Relaxed structures from a DFT study of MoO2Cl adsorbed on Mo(111)

They can include metastable forms and reference structures, such as a clean host or a free molecule. Learned potentials proposed many of the starting structures, and made any amorphous part.

A slab (ClMo85O2), relaxed in rev-vdW-DF2 with the first 42 atoms held:
88
Lattice="11.7814 0 0 -5.8907 10.203 0 0 0 25" pbc="T T F"
Mo 9.257 0.486 6
Mo 1.683 1.943 6
Mo 5.891 3.401 6
Mo -1.683 4.859 6
Mo 2.525 6.316 6
Mo 6.732 7.774 6
Mo -0.841 9.231 6
Mo 6.732 0.972 6.909
Mo -0.841 2.429 6.909
Mo 3.366 3.887 6.909
Mo 7.574 5.344 6.909
Mo 0 6.802 6.909
Mo 4.208 8.26 6.909
Mo -3.366 9.717 6.909
Mo 0 0 7.818
Mo 4.208 1.458 7.818
Mo 8.415 2.915 7.818
Mo 0.842 4.373 7.818
Mo 5.049 5.83 7.818
Mo -2.525 7.288 7.818
Mo 1.683 8.745 7.818
Mo 9.257 0.486 8.727
Mo 1.683 1.943 8.727
Mo 5.891 3.401 8.727
Mo -1.683 4.859 8.727
Mo 2.525 6.316 8.727
Mo 6.732 7.774 8.727
Mo -0.841 9.231 8.727
Mo 6.732 0.972 9.636
Mo -0.841 2.429 9.636
Mo 3.366 3.887 9.636
Mo 7.574 5.344 9.636
Mo 0 6.802 9.636
Mo 4.208 8.26 9.636
Mo -3.366 9.717 9.636
Mo 0 0 10.545
Mo 4.208 1.458 10.545
Mo 8.415 2.915 10.545
Mo 0.842 4.373 10.545
Mo 5.049 5.83 10.545
Mo -2.525 7.288 10.545
Mo 1.683 8.745 10.545
Mo 9.254 0.488 11.444
Mo 1.682 1.938 11.463
Mo 5.895 3.399 11.475
Mo -1.684 4.851 11.462
Mo 2.524 6.313 11.466
Mo 6.726 7.779 11.473
Mo -0.846 9.234 11.466
Mo 6.725 0.953 12.399
Mo -0.846 2.419 12.39
Mo 3.368 3.892 12.386
Mo 7.573 5.344 12.39
Mo -0.006 6.795 12.377
Mo 4.191 8.25 12.398
Mo -3.362 9.717 12.394
Mo 4.222 1.46 13.302
Mo 8.404 2.902 13.304
Mo 0.836 4.355 13.288
Mo 5.035 5.849 13.304
Mo -2.525 7.288 13.285
Mo 1.673 8.739 13.27
Mo 5.875 10.191 13.306
Mo 9.229 0.457 14.218
Mo 1.711 1.949 14.24
Mo 5.9 3.407 14.25
Mo -1.685 4.873 14.247
Mo 6.718 7.781 14.248
Mo 2.507 6.361 14.279
Mo -0.803 9.232 14.283
Mo 3.372 3.898 15.008
Mo 7.577 5.368 15.009
Mo -0.032 6.759 15.013
Mo -3.353 9.722 15.004
Mo -0.838 2.429 15.061
Mo 6.684 0.987 15.154
Mo 4.216 8.224 15.154
Mo -2.538 7.288 15.739
Mo 0.033 0.057 15.814
Mo 4.14 1.485 15.775
Mo 8.445 2.956 15.808
Mo 0.847 4.344 15.753
Mo 5.042 5.778 15.77
Mo 1.536 8.588 15.881
Mo 9.141 0.36 16.704
O 7.577 1.577 16.996
O 4.681 9.188 16.99
Cl 1.874 8.978 18.213

A slab (ClMo85O2), relaxed in rev-vdW-DF2 with the first 42 atoms held:
88
Lattice="11.7814 0 0 -5.8907 10.203 0 0 0 25" pbc="T T F"
Mo 9.257 0.486 6
Mo 1.683 1.943 6
Mo 5.891 3.401 6
Mo -1.683 4.859 6
Mo 2.525 6.316 6
Mo 6.732 7.774 6
Mo -0.841 9.231 6
Mo 6.732 0.972 6.909
Mo -0.841 2.429 6.909
Mo 3.366 3.887 6.909
Mo 7.574 5.344 6.909
Mo 0 6.802 6.909
Mo 4.208 8.26 6.909
Mo -3.366 9.717 6.909
Mo 0 0 7.818
Mo 4.208 1.458 7.818
Mo 8.415 2.915 7.818
Mo 0.842 4.373 7.818
Mo 5.049 5.83 7.818
Mo -2.525 7.288 7.818
Mo 1.683 8.745 7.818
Mo 9.257 0.486 8.727
Mo 1.683 1.943 8.727
Mo 5.891 3.401 8.727
Mo -1.683 4.859 8.727
Mo 2.525 6.316 8.727
Mo 6.732 7.774 8.727
Mo -0.841 9.231 8.727
Mo 6.732 0.972 9.636
Mo -0.841 2.429 9.636
Mo 3.366 3.887 9.636
Mo 7.574 5.344 9.636
Mo 0 6.802 9.636
Mo 4.208 8.26 9.636
Mo -3.366 9.717 9.636
Mo 0 0 10.545
Mo 4.208 1.458 10.545
Mo 8.415 2.915 10.545
Mo 0.842 4.373 10.545
Mo 5.049 5.83 10.545
Mo -2.525 7.288 10.545
Mo 1.683 8.745 10.545
Mo 9.25 0.482 11.447
Mo 1.687 1.941 11.466
Mo 5.886 3.401 11.468
Mo -1.681 4.86 11.461
Mo 2.526 6.323 11.466
Mo 6.728 7.771 11.468
Mo -0.838 9.236 11.472
Mo 6.729 0.982 12.399
Mo -0.848 2.421 12.396
Mo 3.373 3.875 12.394
Mo 7.57 5.342 12.387
Mo 0.002 6.798 12.392
Mo 4.208 8.256 12.4
Mo -3.362 9.71 12.395
Mo 4.222 1.456 13.309
Mo 8.401 2.907 13.266
Mo 0.839 4.354 13.279
Mo 5.04 5.834 13.295
Mo -2.534 7.284 13.293
Mo 1.679 8.766 13.302
Mo 5.889 10.198 13.269
Mo 9.27 0.497 14.23
Mo -1.704 4.844 14.238
Mo 1.677 1.895 14.259
Mo 5.939 3.39 14.287
Mo 2.51 6.281 14.253
Mo 6.732 7.8 14.27
Mo -0.833 9.223 14.25
Mo -0.835 2.443 15.025
Mo 3.366 3.871 15.008
Mo 7.559 5.368 15.017
Mo -0.014 6.777 15.003
Mo -3.357 9.698 15.022
Mo 4.209 8.244 15.056
Mo 6.687 0.994 15.157
Mo 0.836 4.358 15.734
Mo -2.54 7.278 15.745
Mo 4.156 1.481 15.774
Mo 5.016 5.817 15.75
Mo 1.693 8.677 15.788
Mo 11.77 0.012 15.901
Mo 8.453 3.035 15.897
Mo 9.206 0.569 16.806
O 7.285 0.092 16.976
O 10.922 0.355 17.605
Cl 8.555 2.576 18.253

A slab (ClMo85O2), relaxed in rev-vdW-DF2 with the first 42 atoms held:
88
Lattice="11.7814 0 0 -5.8907 10.203 0 0 0 25" pbc="T T F"
Mo 9.257 0.486 6
Mo 1.683 1.943 6
Mo 5.891 3.401 6
Mo -1.683 4.859 6
Mo 2.525 6.316 6
Mo 6.732 7.774 6
Mo -0.841 9.231 6
Mo 6.732 0.972 6.909
Mo -0.841 2.429 6.909
Mo 3.366 3.887 6.909
Mo 7.574 5.344 6.909
Mo 0 6.802 6.909
Mo 4.208 8.26 6.909
Mo -3.366 9.717 6.909
Mo 0 0 7.818
Mo 4.208 1.458 7.818
Mo 8.415 2.915 7.818
Mo 0.842 4.373 7.818
Mo 5.049 5.83 7.818
Mo -2.525 7.288 7.818
Mo 1.683 8.745 7.818
Mo 9.257 0.486 8.727
Mo 1.683 1.943 8.727
Mo 5.891 3.401 8.727
Mo -1.683 4.859 8.727
Mo 2.525 6.316 8.727
Mo 6.732 7.774 8.727
Mo -0.841 9.231 8.727
Mo 6.732 0.972 9.636
Mo -0.841 2.429 9.636
Mo 3.366 3.887 9.636
Mo 7.574 5.344 9.636
Mo 0 6.802 9.636
Mo 4.208 8.26 9.636
Mo -3.366 9.717 9.636
Mo 0 0 10.545
Mo 4.208 1.458 10.545
Mo 8.415 2.915 10.545
Mo 0.842 4.373 10.545
Mo 5.049 5.83 10.545
Mo -2.525 7.288 10.545
Mo 1.683 8.745 10.545
Mo -0.848 9.233 11.446
Mo 9.259 0.487 11.462
Mo 1.682 1.941 11.469
Mo 5.895 3.403 11.468
Mo -1.682 4.858 11.465
Mo 2.525 6.312 11.465
Mo 6.73 7.779 11.468
Mo 6.73 0.96 12.405
Mo -0.844 2.425 12.398
Mo 3.359 3.883 12.395
Mo 7.565 5.342 12.397
Mo -0.002 6.804 12.408
Mo 4.207 8.256 12.391
Mo -3.366 9.712 12.402
Mo 1.677 8.743 13.248
Mo 0.004 0.002 13.294
Mo 4.204 1.454 13.262
Mo 8.402 2.908 13.29
Mo 0.828 4.378 13.289
Mo 5.037 5.828 13.293
Mo -2.53 7.289 13.261
Mo 9.243 0.454 14.257
Mo 1.695 1.957 14.28
Mo 5.844 3.372 14.26
Mo -1.724 4.881 14.255
Mo 2.506 6.35 14.268
Mo 6.731 7.759 14.276
Mo -0.854 9.227 14.261
Mo 6.768 0.966 15.038
Mo -0.861 2.425 15.006
Mo 3.345 3.906 15.014
Mo 7.546 5.325 15.012
Mo 0.019 6.783 15.043
Mo 4.218 8.257 15.021
Mo -3.38 9.716 15.047
Mo 11.771 0.008 15.746
Mo 8.421 2.897 15.744
Mo 0.821 4.367 15.741
Mo 5.032 5.83 15.74
Mo 4.195 1.489 15.855
Mo -2.545 7.247 15.861
Mo 1.69 8.736 15.917
Mo -0.821 9.223 16.905
O 4.87 0.783 17.538
O -1.68 7.674 17.549
Cl 1.284 8.808 18.287

A slab (ClMo85O2), relaxed in rev-vdW-DF2 with the first 42 atoms held:
88
Lattice="11.7814 0 0 -5.8907 10.203 0 0 0 25" pbc="T T F"
Mo 9.257 0.486 6
Mo 1.683 1.943 6
Mo 5.891 3.401 6
Mo -1.683 4.859 6
Mo 2.525 6.316 6
Mo 6.732 7.774 6
Mo -0.841 9.231 6
Mo 6.732 0.972 6.909
Mo -0.841 2.429 6.909
Mo 3.366 3.887 6.909
Mo 7.574 5.344 6.909
Mo 0 6.802 6.909
Mo 4.208 8.26 6.909
Mo -3.366 9.717 6.909
Mo 0 0 7.818
Mo 4.208 1.458 7.818
Mo 8.415 2.915 7.818
Mo 0.842 4.373 7.818
Mo 5.049 5.83 7.818
Mo -2.525 7.288 7.818
Mo 1.683 8.745 7.818
Mo 9.257 0.486 8.727
Mo 1.683 1.943 8.727
Mo 5.891 3.401 8.727
Mo -1.683 4.859 8.727
Mo 2.525 6.316 8.727
Mo 6.732 7.774 8.727
Mo -0.841 9.231 8.727
Mo 6.732 0.972 9.636
Mo -0.841 2.429 9.636
Mo 3.366 3.887 9.636
Mo 7.574 5.344 9.636
Mo 0 6.802 9.636
Mo 4.208 8.26 9.636
Mo -3.366 9.717 9.636
Mo 0 0 10.545
Mo 4.208 1.458 10.545
Mo 8.415 2.915 10.545
Mo 0.842 4.373 10.545
Mo 5.049 5.83 10.545
Mo -2.525 7.288 10.545
Mo 1.683 8.745 10.545
Mo -1.683 4.865 11.449
Mo 9.259 0.48 11.467
Mo 1.677 1.946 11.473
Mo 5.884 3.406 11.465
Mo 2.524 6.309 11.464
Mo 6.736 7.771 11.475
Mo -0.842 9.227 11.461
Mo 6.726 0.967 12.385
Mo -0.86 2.423 12.384
Mo 3.368 3.887 12.39
Mo 7.573 5.324 12.394
Mo -0.007 6.794 12.39
Mo 4.21 8.258 12.388
Mo -3.367 9.715 12.391
Mo 11.767 0.013 13.302
Mo 4.205 1.457 13.286
Mo 8.403 2.911 13.266
Mo 0.817 4.364 13.313
Mo 5.069 5.828 13.304
Mo -2.536 7.275 13.308
Mo 1.678 8.723 13.289
Mo 1.665 1.961 14.235
Mo -1.698 4.827 14.233
Mo 6.742 7.773 14.248
Mo -0.837 9.245 14.25
Mo 9.23 0.518 14.272
Mo 5.928 3.396 14.283
Mo 2.535 6.307 14.252
Mo 6.704 0.933 15.008
Mo 3.372 3.885 15.008
Mo 4.216 8.262 15.009
Mo -3.371 9.747 15.007
Mo -0.868 2.385 15.1
Mo 7.549 5.338 15.143
Mo 0.001 6.8 15.069
Mo 4.191 1.463 15.738
Mo 0.898 4.461 15.824
Mo 4.98 5.851 15.77
Mo -2.49 7.356 15.801
Mo 1.69 8.71 15.754
Mo 5.882 10.148 15.765
Mo 8.296 2.793 15.954
Mo -1.82 4.714 16.781
O -3.342 5.948 16.969
Cl -0.143 3.004 17.538
O 8.714 3.335 17.66
